Relaxed structures: Fm-3m Au(110) on Pnma SrHfO3(001)

4 cells of Au(110) on 1 of SrHfO3(001), with [1-10] along [100]; the film is strained by −0.6% and −0.9% in the plane and +1.3% along its normal. The learned potential PET-MAD placed the film on the substrate, for up to three pairs of terminations. DFT then relaxed up to 6 Å on each side of the interface, with the rest of the substrate held and the rest of the film rigid, and the same atoms of each slab alone.

The interface (Au32Hf14O42Sr14), relaxed in r2SCAN+rVV10:
102
Lattice="5.779 0 0 0 8.1463 0 0 0 44.8" pbc="T T F"
O 1.903 0.051 6.789
O 1.902 4.026 6.789
O 5.577 6.112 7.319
Sr 3.018 6.114 7.495
Sr 3.037 2.041 7.651
O 5.605 2.039 7.738
Hf 0.235 8.103 7.749
Hf 0.235 4.12 7.75
O 4.115 4.258 8.906
O 4.116 7.964 8.906
O 1.126 4.311 9.478
O 1.126 7.907 9.476
O 2.74 2.038 10.179
Hf 2.921 0.008 10.551
Sr 0.147 2.038 10.61
Hf 2.921 4.067 10.552
Sr 5.608 6.111 10.597
O 2.985 6.111 10.941
O 4.516 0.291 11.84
O 4.516 3.782 11.84
O 1.627 0.291 12.204
O 1.627 3.782 12.204
O 0.079 6.11 13.07
Sr 3.031 2.037 13.432
Hf 0 0 13.462
Hf 0 4.073 13.462
Sr 2.748 6.11 13.492
O 5.7 2.037 13.855
O 4.152 4.364 14.721
O 4.152 7.855 14.721
O 1.263 4.364 15.085
O 1.263 7.855 15.085
O 2.81 2.037 15.95
Hf 2.889 0 16.343
Hf 2.889 4.073 16.343
Sr 5.638 6.11 16.313
Sr 0.141 2.037 16.373
O 2.969 6.11 16.736
O 4.516 0.291 17.602
O 4.516 3.782 17.602
O 1.627 0.291 17.965
O 1.627 3.782 17.965
O 0.079 6.11 18.831
Hf 0 0 19.224
Sr 3.031 2.037 19.194
Hf 0 4.073 19.224
Sr 2.748 6.11 19.254
O 5.7 2.037 19.616
O 4.152 4.364 20.482
O 4.152 7.855 20.482
O 1.282 4.356 20.853
O 1.282 7.864 20.853
O 2.811 2.037 21.751
Sr 0.192 2.037 22.092
Hf 2.887 4.078 22.131
Sr 5.635 6.11 22.06
Hf 2.887 8.141 22.131
O 3.006 6.11 22.511
O 4.693 0.202 23.18
O 4.693 3.872 23.18
O 1.7 0.2 23.81
O 1.7 3.874 23.81
O 0.139 6.11 24.773
Hf 5.642 0.031 24.889
Hf 5.642 4.042 24.889
Sr 2.674 6.11 25.047
O 0.118 2.037 25.218
Sr 2.701 2.037 25.325
O 3.877 4.142 25.805
O 3.877 8.078 25.805
Au 1.11 4.112 27.804
Au 1.11 8.114 27.805
Au 4.025 4.093 27.94
Au 4.025 8.133 27.94
Au 2.528 2.04 29.189
Au 5.486 2.04 29.221
Au 2.534 6.113 29.239
Au 5.483 6.113 29.261
Au 1.124 0.015 30.746
Au 4.01 0.015 30.711
Au 1.124 4.065 30.746
Au 4.01 4.066 30.711
Au 2.566 2.04 32.185
Au 5.452 2.04 32.192
Au 2.565 6.114 32.182
Au 5.454 6.114 32.19
Au 1.117 0.004 33.669
Au 4.007 0.004 33.669
Au 1.117 4.077 33.669
Au 4.007 4.077 33.669
Au 2.565 2.038 35.108
Au 5.455 2.038 35.108
Au 2.565 6.112 35.108
Au 5.455 6.112 35.108
Au 1.121 0 36.691
Au 4.011 0 36.691
Au 1.121 4.073 36.691
Au 4.011 4.073 36.691
Au 2.568 2.037 37.985
Au 5.458 2.037 37.985
Au 2.568 6.11 37.985
Au 5.458 6.11 37.985

The strained slab of Fm-3m Au(110) alone (Au32), relaxed in r2SCAN+rVV10:
32
Lattice="5.779 0 0 0 8.1463 0 0 0 24" pbc="T T F"
Au 1.119 0.006 6.933
Au 4.008 0.006 6.933
Au 1.119 4.08 6.933
Au 4.008 4.08 6.933
Au 2.561 2.043 8.232
Au 5.45 2.043 8.232
Au 2.561 6.116 8.232
Au 5.45 6.116 8.232
Au 1.114 0.007 9.811
Au 4.003 0.007 9.811
Au 1.114 4.08 9.811
Au 4.003 4.08 9.811
Au 2.558 2.043 11.25
Au 5.447 2.043 11.25
Au 2.558 6.117 11.25
Au 5.447 6.117 11.25
Au 1.112 0.007 12.751
Au 4.002 0.007 12.751
Au 1.112 4.08 12.751
Au 4.002 4.08 12.751
Au 2.56 2.042 14.189
Au 5.449 2.042 14.189
Au 2.56 6.115 14.189
Au 5.449 6.115 14.189
Au 1.116 0.003 15.772
Au 4.006 0.003 15.772
Au 1.116 4.076 15.772
Au 4.006 4.076 15.772
Au 2.563 2.04 17.067
Au 5.452 2.04 17.067
Au 2.563 6.113 17.067
Au 5.452 6.113 17.067

The interface (Au32Hf14O42Sr14), relaxed in r2SCAN+rVV10:
102
Lattice="5.779 0 0 0 8.1463 0 0 0 44.8" pbc="T T F"
O 3.834 0.053 6.705
O 1.865 3.99 6.816
O 0.08 6.12 7.404
Sr 2.809 6.144 7.633
Sr 2.91 2.06 7.734
Hf 5.471 8.093 7.738
Hf 0.217 4.112 7.82
O 5.69 2.034 7.897
O 4.085 4.314 8.923
O 1.469 7.964 9.126
O 4.405 7.778 9.32
O 1.128 4.251 9.546
O 2.846 2.035 10.267
Hf 2.866 0.001 10.639
Sr 0.105 2.029 10.634
Hf 2.93 4.072 10.627
Sr 5.72 6.144 10.649
O 2.874 6.103 11.03
O 4.516 0.291 11.908
O 4.516 3.782 11.908
O 1.627 0.291 12.272
O 1.627 3.782 12.272
O 0.079 6.11 13.138
Hf 0 0 13.53
Sr 3.031 2.037 13.501
Hf 0 4.073 13.53
Sr 2.748 6.11 13.56
O 5.7 2.037 13.923
O 4.152 4.364 14.789
O 4.152 7.855 14.789
O 1.263 4.364 15.153
O 1.263 7.855 15.153
O 2.81 2.037 16.018
Hf 2.889 0 16.411
Sr 0.141 2.037 16.441
Hf 2.889 4.073 16.411
Sr 5.638 6.11 16.381
O 2.969 6.11 16.804
O 4.516 0.291 17.67
O 4.516 3.782 17.67
O 1.627 0.291 18.033
O 1.627 3.782 18.033
O 0.079 6.11 18.899
Hf 0 0 19.292
Sr 3.031 2.037 19.262
Hf 0 4.073 19.292
Sr 2.748 6.11 19.322
O 5.7 2.037 19.684
O 4.152 4.364 20.55
O 4.152 7.855 20.55
O 1.335 7.809 20.795
O 1.254 4.309 20.952
O 2.917 2.034 21.844
Sr 0.056 2.069 22.177
Hf 2.89 4.085 22.187
Sr 5.7 6.139 22.174
Hf 2.859 8.135 22.164
O 2.919 6.106 22.525
O 4.681 3.95 23.289
O 1.204 0.223 23.385
O 4.167 0.132 23.78
O 1.728 3.855 23.904
O 0.072 6.114 24.84
Hf 0.123 0.034 25.029
Hf 5.699 4.059 24.999
Sr 2.878 6.119 25.056
Sr 2.959 2.03 25.196
O 5.697 2.038 25.217
O 3.931 4.16 25.92
O 1.899 8.129 25.944
Au 1.419 4.061 27.869
Au 4.406 8.095 27.863
Au 4.365 4.045 28.011
Au 1.456 8.104 28.032
Au 0.019 2.009 29.296
Au 2.912 2.007 29.255
Au 0.021 6.077 29.318
Au 2.913 6.077 29.287
Au 1.475 4.039 30.818
Au 4.359 4.036 30.791
Au 1.46 8.125 30.8
Au 4.345 8.121 30.815
Au 0.019 2.008 32.259
Au 2.91 2.008 32.252
Au 0.019 6.08 32.258
Au 2.91 6.08 32.251
Au 1.466 4.044 33.74
Au 4.355 4.044 33.74
Au 1.466 8.117 33.74
Au 4.355 8.117 33.74
Au 0.024 2.006 35.179
Au 2.913 2.006 35.179
Au 0.024 6.079 35.179
Au 2.913 6.079 35.179
Au 1.47 4.04 36.761
Au 4.359 4.04 36.761
Au 1.47 8.114 36.761
Au 4.359 8.114 36.761
Au 0.027 2.004 38.056
Au 2.916 2.004 38.056
Au 0.027 6.077 38.056
Au 2.916 6.077 38.056
